Relaxed structures: amorphous SiO2/HfO2 with an oxide layer of 50% Al and 50% Ti

Each slab has the added oxide between SiO2 below and HfO2 above. Learned potentials melted, quenched and relaxed it. DFT then relaxed only its middle, for up to 12 steps.

A slab (Al4Hf24O110Si24Ti4), relaxed in r2SCAN:
166
Lattice="10.5 0 0 0 10.5 0 0 0 29" pbc="T T F"
O 5.556 5.339 5.423
O 2.915 6.08 5.449
O 4.749 7.971 5.543
O 3.831 10.454 5.462
O 6.627 9.704 5.566
O 1.243 9.675 5.697
Si 4.431 6.442 5.928
O 7.293 3.114 5.975
O 9.223 9.119 5.965
Si 5.069 9.499 6.002
O 1.045 4.351 6.083
O 0.517 7.113 6.082
Si 2.395 0.167 6.26
O 1.891 1.73 6.315
Si 1.555 5.878 6.339
O 9.864 2.401 6.386
Si 6.113 4.17 6.421
Si 0.204 8.68 6.473
Si 7.862 9.688 6.643
Si 0.844 2.901 6.82
O 4.822 3.277 6.893
Si 8.362 2.306 6.952
O 8.015 0.734 7.131
O 4.457 6.346 7.542
O 5.171 9.845 7.601
O 2.683 10.059 7.747
O 6.718 4.893 7.76
O 1.917 5.953 7.92
O 7.599 8.615 7.858
O 0.293 8.938 8.08
O 8.348 3.036 8.423
O 0.941 3.118 8.433
Si 4.509 2.993 8.473
Si 3.371 5.82 8.605
Si 4.021 10.445 8.583
O 3.85 1.557 8.672
Si 7.117 3.914 9.004
O 3.652 4.265 9.022
O 5.88 2.944 9.347
Si 8.076 8.528 9.421
Si 0.277 9.677 9.511
O 0.864 0.676 9.574
O 8.807 7.093 9.627
Si 0.596 2.298 9.866
O 3.243 6.874 9.857
O 9.206 9.619 9.908
O 4.355 9.88 10.063
O 7.479 4.922 10.174
O 6.764 8.742 10.316
O 1.247 8.669 10.444
O 9.576 2.168 10.563
O 10.066 4.881 10.63
Si 8.785 5.8 10.6
Si 1.936 7.267 10.686
O 1.562 3.046 10.896
Si 5.508 9.363 11.121
O 1.397 6.197 11.641
Al 0.86 4.401 11.768
O 4.846 8.148 11.954
O 6.008 0.015 12.123
Si 8.966 2.413 12.056
O 8.435 6.297 12.122
O 7.797 3.528 12.315
O 8.337 1.073 12.72
O 10.229 3.074 12.837
O 5.721 5.743 12.813
Ti 7.42 5.144 13.032
Si 4.858 7.078 13.157
Si 6.881 0.625 13.365
O 3.319 6.714 13.437
O 1.65 4.382 13.453
O 6.121 1.93 13.999
O 3.441 9.986 14.192
Al 0.755 3.068 14.263
Ti 2.115 5.857 14.508
O 5.506 7.643 14.548
O 1.504 1.572 14.604
O 7.067 10.103 14.601
O 7.951 5.583 14.774
O 0.298 6.237 14.855
Si 2.165 0.144 14.954
O 0.912 9.559 14.951
O 10.007 3.631 15.508
Ti 5.713 2.503 15.693
O 5.623 4.379 15.671
O 2.699 4.857 15.788
Hf 4.503 9.201 15.779
O 9.328 0.401 15.887
Ti 9.594 5.552 15.908
O 9.153 8.234 15.922
O 3.928 2.384 15.985
Hf 6.333 6.298 16.006
Si 10.177 9.492 15.972
O 3.282 7.657 16.239
Al 7.436 0.171 16.282
Al 9.355 2.15 16.41
O 2.79 0.05 16.477
O 5.585 0.396 16.527
O 7.591 2.033 16.5
O 5.875 8.028 17.055
Hf 3.85 4.135 17.268
O 7.899 6.196 17.256
O 10.358 6.157 17.538
O 0.15 9.289 17.557
O 10.406 2.232 17.722
O 5.228 5.712 17.737
O 5.382 2.711 17.779
O 7.754 9.745 17.843
Hf 3.938 1.039 17.861
Hf 8.988 7.892 17.996
Hf 3.792 7.331 18.131
O 4.254 9.416 18.147
O 2.795 2.794 18.332
O 2.726 5.515 18.376
Hf 6.146 9.24 19.021
O 2.408 0.55 19.222
Hf 1.035 2.283 19.246
O 7.766 4.201 19.211
Hf 0.998 6.001 19.234
Hf 6.632 5.836 19.307
O 2.219 7.806 19.273
Hf 1.153 9.546 19.325
Hf 6.525 2.71 19.373
O 7.564 7.662 19.401
O 5.517 0.72 19.556
O 10.244 7.705 19.701
O 10.398 0.598 19.848
O 0.316 4.175 19.762
O 5.258 4.178 19.837
O 5.113 7.515 19.757
O 1.111 2.404 21.41
O 6.361 2.404 21.409
O 1.113 5.904 21.413
O 6.362 5.906 21.41
O 1.115 9.399 21.415
O 6.363 9.402 21.411
O 3.835 2.412 21.604
O 9.084 2.403 21.603
O 3.833 5.915 21.606
O 9.085 5.907 21.607
O 3.835 9.409 21.606
O 9.087 9.404 21.606
Hf 4.95 0.66 21.892
Hf 10.201 0.655 21.893
Hf 4.95 4.163 21.892
Hf 10.2 4.155 21.893
Hf 4.952 7.661 21.895
Hf 10.204 7.656 21.898
Hf 2.364 2.41 22.994
Hf 7.612 2.403 22.993
Hf 2.364 5.911 22.998
Hf 7.615 5.905 22.995
Hf 2.367 9.408 22.999
Hf 7.616 9.404 22.995
O 1.069 0.66 23.368
O 3.511 0.662 23.417
O 6.317 0.658 23.367
O 8.76 0.654 23.417
O 1.068 4.161 23.368
O 3.511 4.162 23.419
O 6.318 4.159 23.367
O 8.76 4.152 23.416
O 1.073 7.655 23.374
O 3.516 7.663 23.425
O 6.323 7.656 23.369
O 8.765 7.656 23.423

A slab (Al4Hf24O110Si24Ti4), relaxed in r2SCAN:
166
Lattice="10.5 0 0 0 10.5 0 0 0 28" pbc="T T F"
O 7.792 6.409 5.024
O 9.318 0.576 5.138
O 5.131 6.697 5.133
O 4.4 3.028 5.215
O 6.5 4.325 5.177
O 0.735 9.336 5.162
O 9.634 3.344 5.308
O 1.735 3.892 5.4
O 2.828 7.731 5.421
O 7.236 1.981 5.463
O 10.344 5.91 5.516
Si 6.416 5.857 5.599
Si 8.843 1.992 5.798
Si 5.953 2.95 5.779
O 9.013 8.357 5.778
Si 0.259 4.372 5.919
Si 9.833 9.723 5.874
Si 9.035 6.769 5.98
Si 2.049 9.017 6.019
Si 3.193 3.701 6.128
O 2.794 10.474 6.127
Si 3.943 6.858 6.235
O 3.531 5.275 6.609
O 3.059 2.506 7.25
O 6.294 5.914 7.228
O 9.304 1.963 7.367
O 5.747 2.725 7.368
Si 2.815 0.906 7.479
O 0.318 4.396 7.546
O 4.352 7.884 7.471
O 1.593 8.544 7.502
O 9.842 10.011 7.474
O 8.743 6.346 7.553
Si 10.226 0.905 8.201
O 1.346 0.961 8.17
Si 7.461 5.685 8.33
O 3.918 0.04 8.365
O 7.516 4.09 8.647
Si 4.324 8.991 8.707
Si 6.349 2.857 8.831
Si 1.081 4.901 8.92
Si 1.561 8.081 9.049
O 1.119 6.51 9.083
O 6.981 1.386 9.154
O 2.662 4.483 9.192
O 5.811 9.303 9.352
O 3.086 8.381 9.622
O 4.906 3.04 9.668
O 10.085 1.435 9.761
O 7.159 6.367 9.76
O 0.452 8.975 9.812
Si 6.856 10.451 9.952
Si 3.35 3.342 10.119
O 0.261 4.071 10.056
O 8.332 9.778 10.107
O 2.126 2.245 10.343
Si 0.504 2.532 10.549
Si 9.621 8.974 10.767
O 9.22 7.417 10.878
Si 7.859 6.635 11.218
O 6.29 0.503 11.355
O 3.579 3.722 11.702
O 0.013 2.515 12.105
O 8.251 5.342 12.076
O 6.851 7.547 12.123
O 6.184 3.579 12.207
O 10.047 9.503 12.208
Si 4.734 3.199 12.674
Si 5.943 0.433 12.902
O 5.054 9.61 13.119
Al 7.343 4.414 13.182
O 4.786 1.618 13.256
Ti 5.774 8.025 13.522
Si 9.988 2.976 13.55
Al 0.378 9.021 13.635
O 4.293 6.946 13.782
O 7.192 0.613 13.864
O 8.383 3.131 13.887
O 0.797 7.318 13.919
O 1.826 10.056 13.919
O 0.174 4.37 14.019
O 4.337 3.77 14.155
O 6.437 5.307 14.442
O 10.265 1.785 14.619
Ti 4.658 5.535 14.775
Ti 1.004 5.807 14.768
Ti 1.363 0.862 14.972
Al 4.528 2.15 15.145
O 6.424 8.429 15.119
O 10.035 9.578 15.064
Al 7.793 1.636 15.156
O 2.763 1.982 15.174
O 2.666 5.238 15.298
O 6.249 2.48 15.513
O 7.906 0.24 16.519
O 0.44 5.685 16.561
O 4.547 0.119 16.677
O 4.813 5.303 16.661
O 1.344 0.249 16.761
O 8.347 2.703 16.75
O 4.407 2.833 16.941
O 8.077 5.231 16.897
Hf 6.318 9.236 16.939
Hf 9.805 9.315 16.941
O 1.006 3.036 17.01
Hf 2.777 4.016 16.998
Hf 6.455 4.003 17.046
O 4.477 8.054 16.951
O 8.146 8.145 17.042
O 1.157 8.222 16.952
Hf 9.767 4.137 17.334
Hf 2.89 9.325 17.298
Hf 8.069 1.342 18.342
O 2.732 5.539 18.276
O 9.842 0.3 18.377
Hf 4.609 1.354 18.391
Hf 1.106 1.504 18.425
Hf 4.609 6.636 18.383
Hf 8.043 6.671 18.42
Hf 0.988 6.778 18.386
O 6.338 0.236 18.558
O 6.294 5.481 18.629
O 2.882 0.24 18.732
O 6.409 2.785 18.704
O 2.796 2.788 18.845
O 9.826 5.492 18.798
O 6.288 8.012 18.772
O 9.87 8.032 18.847
O 9.801 2.769 18.895
O 2.817 8.013 18.891
O 1.077 1.628 20.516
O 4.574 1.629 20.516
O 8.075 1.629 20.517
O 1.077 6.879 20.508
O 4.577 6.88 20.508
O 8.079 6.88 20.509
O 1.077 4.155 20.706
O 4.574 4.154 20.703
O 8.076 4.156 20.705
O 1.077 9.406 20.705
O 4.582 9.408 20.704
O 8.08 9.409 20.702
Hf 2.825 3.037 20.998
Hf 6.324 3.04 20.995
Hf 9.825 3.04 20.997
Hf 2.829 8.292 20.988
Hf 6.33 8.292 20.989
Hf 9.827 8.291 20.991
Hf 1.077 0.375 22.099
Hf 4.579 0.375 22.098
Hf 8.079 0.375 22.099
Hf 1.078 5.627 22.093
Hf 4.576 5.628 22.091
Hf 8.077 5.628 22.093
O 2.825 1.668 22.474
O 6.322 1.672 22.471
O 9.829 1.67 22.471
O 2.827 4.478 22.522
O 6.325 4.482 22.517
O 9.826 4.48 22.52
O 2.825 6.92 22.46
O 6.327 6.923 22.463
O 9.83 6.921 22.465
O 2.83 9.726 22.518
O 6.332 9.728 22.52
O 9.825 9.727 22.523

A slab (Al4Hf24O110Si24Ti4), relaxed in r2SCAN:
166
Lattice="10.5 0 0 0 10.5 0 0 0 29" pbc="T T F"
O 3.676 7.601 5.343
O 3.082 10.198 5.477
O 2.122 2.226 5.639
O 2.661 4.949 5.633
O 5.307 5.463 5.558
O 0.123 4.007 5.835
O 5.762 9.239 5.85
Si 3.829 6.07 5.94
Si 4.127 9.036 6.022
O 0.396 0.261 6.067
O 7.866 4.524 6.092
O 7.292 7.121 6.083
O 8.358 9.813 6.147
Si 1.979 0.696 6.215
O 8.884 2.026 6.193
Si 1.704 3.715 6.196
Si 6.698 5.622 6.439
Si 9.169 3.607 6.517
Si 7.172 8.71 6.516
Si 9.377 0.523 6.645
O 3.804 6.419 7.523
O 4.008 9.13 7.638
O 2.336 0.606 7.81
O 1.901 3.538 7.799
O 6.119 5.39 7.991
O 9.402 3.874 8.102
O 7.287 8.563 8.149
O 9.405 0.626 8.272
O 8.967 6.445 8.386
Si 3.455 10.267 8.634
Si 4.685 5.792 8.714
Si 9.754 5.168 9.007
O 0.86 5.498 9.059
Si 8.414 7.812 9.06
O 4.608 0.813 9.157
Si 2.068 4.27 9.219
O 3.677 4.61 9.271
O 9.312 9.074 9.596
Si 8.831 0.137 9.672
O 7.213 0.319 9.852
O 2.789 9.534 9.87
O 4.651 6.751 10.068
Si 5.726 0.696 10.346
O 1.81 3.077 10.327
O 9.162 4.897 10.483
O 8.072 7.23 10.596
O 9.53 1.119 10.736
O 5.727 2.089 11.173
Si 3.463 9.779 11.319
O 5.075 10.026 11.276
Si 3.729 6.804 11.45
O 2.393 5.922 11.548
Si 8.817 6.107 11.538
Si 2.157 2.221 11.679
O 2.715 0.644 11.82
O 3.275 8.316 11.947
Si 9.658 1.672 12.246
O 3.449 3.021 12.295
O 0.72 2.104 12.437
O 10.159 6.302 12.41
Si 5.013 2.619 12.543
O 7.619 5.62 12.566
O 8.767 2.919 12.717
O 4.655 6.472 12.752
O 5.884 3.925 13.006
Al 1.302 5.947 12.954
O 9.111 0.421 13.104
Al 7.685 3.981 13.408
Al 6.03 5.732 13.528
O 5.11 1.516 13.695
O 1.676 4.542 13.993
O 1.836 7.383 14.001
O 9.907 8.761 14.219
O 4.237 9.507 14.167
Al 3.836 0.68 14.534
O 2.349 1.759 14.54
Ti 3.968 7.791 14.489
Si 9.047 10.118 14.49
O 7.25 4.811 14.894
O 5.66 6.776 14.935
Si 0.851 8.375 14.89
O 7.52 9.932 15.028
Si 2.105 3.425 15.051
O 1.672 9.805 15.134
O 9.881 0.522 15.572
Ti 1.094 0.945 15.805
O 3.481 3.594 15.884
O 0.815 2.966 16.004
Ti 6.384 0.479 16.085
O 4.459 0.9 16.19
O 7.306 1.915 16.224
O 3.653 7.819 16.18
Ti 6.729 5.924 16.322
O 0.502 7.662 16.265
O 8.114 6.886 16.81
O 1.908 1.245 17.503
Hf 3.851 2.417 17.559
O 6.402 4.586 17.634
O 6.303 9.906 17.698
O 5.738 7.094 17.811
O 9.371 1.593 17.962
O 9.307 4.127 17.965
O 9.292 9.216 18.044
Hf 7.656 2.774 18.135
O 2.278 9.261 18.069
O 5.725 2.075 18.203
Hf 0.469 2.885 18.221
O 2.359 3.715 18.207
O 2.217 6.694 18.248
Hf 3.845 7.91 18.244
Hf 0.601 8.096 18.162
Hf 7.501 8.216 18.255
O 3.827 1.301 19.385
O 10.425 6.766 19.387
Hf 2.195 0.178 19.489
Hf 9.317 0.21 19.485
Hf 5.758 0.404 19.507
Hf 2.514 5.191 19.539
Hf 5.844 5.454 19.465
Hf 9.191 5.335 19.571
O 7.582 6.634 19.576
O 0.6 1.429 19.723
O 7.587 1.364 19.675
O 4.148 6.55 19.742
O 4.246 9.306 19.816
O 4.24 4.087 19.908
O 0.553 4.179 19.938
O 7.48 4.036 19.95
O 0.539 9.368 19.968
O 7.498 9.362 19.97
O 2.327 5.231 21.613
O 5.83 5.234 21.615
O 9.319 5.232 21.616
O 2.325 10.48 21.608
O 5.825 10.482 21.603
O 9.316 10.482 21.605
O 2.33 2.703 21.802
O 5.827 2.705 21.807
O 9.325 2.706 21.805
O 2.329 7.952 21.804
O 5.831 7.952 21.807
O 9.327 7.952 21.804
Hf 0.578 3.819 22.093
Hf 4.078 3.819 22.095
Hf 7.576 3.822 22.098
Hf 0.577 9.067 22.09
Hf 4.08 9.066 22.088
Hf 7.578 9.068 22.088
Hf 2.328 1.23 23.192
Hf 5.826 1.228 23.191
Hf 9.324 1.231 23.19
Hf 2.329 6.482 23.196
Hf 5.83 6.481 23.201
Hf 9.327 6.482 23.2
O 0.579 2.375 23.614
O 4.075 2.374 23.621
O 7.576 2.377 23.621
O 0.579 5.185 23.568
O 4.078 5.184 23.57
O 7.575 5.185 23.578
O 0.578 7.628 23.619
O 4.079 7.627 23.619
O 7.581 7.63 23.623
O 0.57 10.435 23.561
O 4.08 10.432 23.561
O 7.573 10.435 23.562

A slab (Al4Hf24O110Si24Ti4), relaxed in r2SCAN:
166
Lattice="10.5 0 0 0 10.5 0 0 0 29" pbc="T T F"
O 2.317 4.683 5.409
O 4.77 3.497 5.603
O 10.159 4.002 5.572
O 4.715 6.122 5.68
O 7.372 3.883 5.962
Si 3.841 4.795 6.002
O 1.594 2.268 6.183
Si 1.159 3.825 6.198
O 6.919 7.622 6.214
O 6.469 1.469 6.435
Si 6.066 3.047 6.486
Si 8.874 3.632 6.523
O 2.811 0.039 6.556
O 8.157 9.908 6.556
Si 5.41 7.195 6.69
O 8.982 2.022 6.817
O 4.389 8.449 6.758
O 9.612 7.793 6.97
Si 7.846 0.887 7.112
Si 8.081 8.376 7.097
Si 2.26 1.358 7.332
Si 3.17 9.232 7.449
O 3.602 4.779 7.601
O 1.856 8.238 7.615
O 1.033 4.197 7.785
O 8.996 4.578 7.846
O 3.384 2.216 8.144
O 5.712 3.369 8.058
Si 0.318 7.854 8.091
O 5.585 6.609 8.205
O 1.217 0.791 8.435
Si 4.162 3.597 8.543
O 7.768 0.681 8.698
Si 10.361 4.846 8.699
O 7.567 8.204 8.657
O 3.718 9.927 8.825
O 0.245 6.421 8.864
O 10.392 9.069 9.067
Si 6.334 7.445 9.385
Si 0.494 10.476 9.615
O 5.511 0.819 10.039
Si 7.095 1.155 10.085
O 3.886 3.959 10.082
O 10.352 4.009 10.113
O 5.595 8.653 10.136
Si 4.678 9.945 10.107
O 10.153 1.251 10.214
O 7.261 2.72 10.434
O 6.877 6.447 10.515
O 3.652 6.685 10.553
Si 10.497 2.642 10.959
O 1.212 9.95 11.008
Si 3.797 5.261 11.116
O 7.796 0.247 11.232
O 3.898 10.001 11.533
O 1.447 2.541 11.747
Al 7.699 3.378 11.95
O 5.17 5.007 12.035
Si 6.517 5.902 11.984
O 9.334 2.602 12.137
O 2.563 4.873 12.229
O 7.751 4.99 12.441
Al 8.602 0.912 12.558
Si 0.973 9.872 12.578
Si 2.047 3.551 12.913
O 10.3 0.434 13.095
O 6.378 7.123 13.081
O 0.503 8.42 13.147
Si 3.857 10.24 13.093
O 7.175 2.226 13.21
O 2.249 0.012 13.417
O 4.886 0.916 13.577
O 7.604 10.442 13.861
O 3.158 3.025 14.033
O 0.715 3.468 13.95
O 4.32 9.014 14.022
Si 6.396 1.123 14.063
Ti 5.343 7.605 14.437
Ti 0.439 1.776 14.473
Si 10.445 7.944 14.608
O 9.378 6.761 14.736
O 4.077 6.486 14.962
O 9.627 9.215 15.252
O 9.408 1.488 15.387
Al 7.886 6.651 15.617
O 1.272 7.71 15.552
Ti 8.414 10.461 15.608
O 6.598 1.17 15.667
O 6.875 5.25 15.712
O 6.729 8.1 15.698
O 1.67 1.664 15.822
Al 2.583 6.512 15.788
Ti 3.059 3.122 15.871
O 2.154 4.805 16.063
O 4.625 2.854 16.875
O 7.771 10.195 17.411
O 7.963 6.709 17.474
O 2.718 6.972 17.494
O 10.316 3.101 17.578
Hf 6.515 4.995 17.617
O 2.393 10.105 17.634
O 5.209 10.063 17.571
O 10.406 10.113 17.565
Hf 6.258 1.368 17.701
O 7.381 3.098 17.686
O 0.15 6.532 17.711
O 5.347 6.694 17.657
O 2.301 3.023 17.752
Hf 1.058 1.284 17.927
Hf 1.136 8.403 17.891
Hf 6.356 8.409 17.854
Hf 1.005 4.711 17.964
O 4.878 4.715 18.995
Hf 3.738 3.104 19.128
Hf 8.892 3.083 19.082
Hf 3.871 6.628 19.096
Hf 9.129 6.59 19.143
Hf 3.762 10.1 19.085
Hf 9.018 10.122 19.119
O 4.864 1.454 19.2
O 10.089 1.366 19.378
O 10.097 4.779 19.449
O 4.893 8.385 19.391
O 10.158 8.384 19.352
O 7.547 1.272 19.478
O 2.358 4.932 19.503
O 7.609 4.982 19.463
O 7.609 8.421 19.487
O 2.322 1.315 19.575
O 2.346 8.356 19.559
O 3.478 3.121 21.207
O 8.729 3.119 21.21
O 3.473 6.629 21.205
O 8.725 6.618 21.209
O 3.48 10.12 21.203
O 8.731 10.113 21.211
O 0.952 3.122 21.399
O 6.205 3.12 21.404
O 0.949 6.622 21.398
O 6.2 6.62 21.401
O 0.954 10.121 21.398
O 6.205 10.119 21.404
Hf 2.07 1.371 21.688
Hf 7.32 1.369 21.697
Hf 2.067 4.873 21.689
Hf 7.317 4.872 21.695
Hf 2.069 8.371 21.687
Hf 7.318 8.37 21.694
Hf 4.733 3.119 22.791
Hf 9.985 3.119 22.792
Hf 4.73 6.621 22.789
Hf 9.983 6.62 22.791
Hf 4.733 10.118 22.788
Hf 9.988 10.117 22.79
O 0.634 1.368 23.212
O 3.441 1.372 23.16
O 5.881 1.369 23.217
O 8.694 1.371 23.166
O 0.631 4.87 23.214
O 3.438 4.875 23.16
O 5.878 4.87 23.217
O 8.691 4.872 23.165
O 0.633 8.37 23.214
O 3.44 8.376 23.161
O 5.881 8.368 23.216
O 8.691 8.369 23.167

A slab (Al4Hf24O110Si24Ti4), relaxed in r2SCAN:
166
Lattice="10.5 0 0 0 10.5 0 0 0 29" pbc="T T F"
O 1.498 8.148 5.294
O 4.139 8.991 5.423
O 9.318 9.075 5.396
O 3.448 6.298 5.714
O 6.758 9.815 5.663
Si 2.994 7.885 5.897
Si 0.307 8.926 6.085
O 0.81 10.486 6.188
Si 5.265 9.789 6.349
Si 8.231 9.89 6.322
O 5.073 0.924 6.524
O 8.931 0.849 6.713
O 4.364 3.748 6.754
O 0.397 2.699 6.966
Si 3.603 5.219 6.974
Si 0.012 1.104 7.076
Si 4.455 2.186 7.361
O 2.082 4.79 7.405
O 2.825 8.132 7.504
O 10.45 8.149 7.503
O 2.952 1.601 7.559
O 5.263 8.869 7.727
O 8.076 9.159 7.755
Si 1.056 3.74 8.075
O 4.382 6.175 8.082
O 8.307 6.559 8.174
Si 9.045 8.014 8.333
Si 4.171 7.804 8.363
O 0.596 0.721 8.575
O 5.297 2.321 8.76
Si 2.056 1.378 8.893
O 6.665 4.502 8.875
O 10.365 4.466 8.881
O 1.799 2.934 9.273
Si 7.484 5.798 9.375
Si 6.485 3.046 9.564
O 7.781 2.062 9.667
O 3.806 8.289 9.811
O 9.44 8.26 9.851
O 6.449 6.816 10.111
O 2.761 0.747 10.238
Si 9.962 4.567 10.491
O 8.476 5.2 10.496
Ti 9.009 1.47 10.956
O 10.306 0.1 11.06
O 9.919 3.034 11.077
O 5.941 3.341 11.073
Si 9.493 9.188 11.164
Si 3.266 7.961 11.29
O 8.033 9.922 11.282
O 1.75 7.519 11.39
O 0.249 5.532 11.521
Si 5.854 7.045 11.615
O 4.256 6.78 11.748
Si 3.266 0.449 11.762
O 4.862 1.099 11.934
O 5.964 8.664 11.915
O 3.412 9.383 12.033
Si 5.027 2.795 12.295
Si 0.551 6.934 12.319
O 9.919 8.122 12.291
Ti 6.536 10.293 12.332
O 7.883 1.583 12.42
O 3.597 3.447 12.49
O 6.582 6.183 12.724
O 2.497 0.989 13.065
Al 7.593 3.027 13.308
O 5.93 2.993 13.619
O 8.894 3.982 13.762
O 0.942 6.727 13.861
O 6.554 10.138 14.069
Ti 3.024 3.992 14.227
O 1.137 4.079 14.183
Al 6.602 6.811 14.332
O 3.899 5.536 14.37
Si 2.936 0.903 14.672
Si 10.164 3.634 14.706
O 8.224 7.22 14.722
O 5.287 7.93 14.843
O 4.115 10.322 14.863
O 10.043 2.064 15.065
O 3.415 2.399 15.089
Si 5.492 9.528 15.235
O 1.623 0.484 15.487
Hf 1.216 6.184 15.739
O 6.371 5.743 15.763
O 9.953 4.628 16.004
Si 0.206 0.966 16.117
Hf 4.406 6.304 16.236
O 2.692 4.758 16.301
Hf 8.419 6.177 16.319
O 2.603 7.482 16.426
O 9.768 10.215 16.387
O 6.126 9.661 16.655
O 10.292 7.133 16.754
O 0.448 1.855 17.484
O 7.858 7.49 17.726
O 4.777 7.747 17.841
Al 2.845 8.693 17.899
Hf 9.691 8.88 17.929
O 3.767 10.216 17.853
O 7.9 2.387 18.036
O 8.084 4.863 18.011
O 4.59 5.172 17.953
O 4.741 2.616 18.093
Hf 2.968 3.806 18.197
O 0.987 4.687 18.189
O 1.167 9.46 18.151
Al 6.372 8.842 18.26
O 7.96 9.831 18.343
Hf 9.722 3.481 18.363
Ti 6.354 3.353 18.681
O 2.509 2.139 19.23
O 2.634 7.358 19.206
Hf 4.332 0.818 19.334
Hf 1.053 0.666 19.427
O 9.853 7.311 19.442
Hf 8.039 0.899 19.52
Hf 8.009 6.274 19.523
Hf 4.583 6.46 19.52
Hf 0.998 6.162 19.581
O 9.814 2.079 19.74
O 6.362 7.452 19.735
O 5.989 10.086 19.728
O 2.883 4.889 19.931
O 6.273 4.85 19.925
O 9.812 10.068 19.902
O 6.333 2.136 19.957
O 9.706 4.808 19.996
O 2.73 10.195 20.101
O 1.004 0.743 21.617
O 4.489 0.735 21.611
O 8.008 0.737 21.616
O 1.005 5.992 21.611
O 4.505 5.988 21.614
O 7.987 5.991 21.616
O 0.999 3.469 21.814
O 4.498 3.459 21.798
O 7.993 3.465 21.804
O 1.004 8.715 21.803
O 4.502 8.711 21.806
O 8.005 8.715 21.814
Hf 2.751 4.582 22.095
Hf 6.244 4.584 22.099
Hf 9.746 4.58 22.097
Hf 2.752 9.832 22.097
Hf 6.251 9.826 22.095
Hf 9.755 9.834 22.103
Hf 1 1.996 23.2
Hf 4.495 1.995 23.192
Hf 7.996 1.998 23.194
Hf 1.003 7.248 23.194
Hf 4.501 7.244 23.198
Hf 8 7.244 23.2
O 2.747 0.704 23.572
O 6.246 0.704 23.559
O 9.753 0.706 23.574
O 2.753 3.146 23.623
O 6.243 3.145 23.623
O 9.742 3.145 23.622
O 2.753 5.955 23.566
O 6.246 5.952 23.577
O 9.748 5.955 23.563
O 2.751 8.397 23.624
O 6.25 8.394 23.625
O 9.756 8.394 23.626
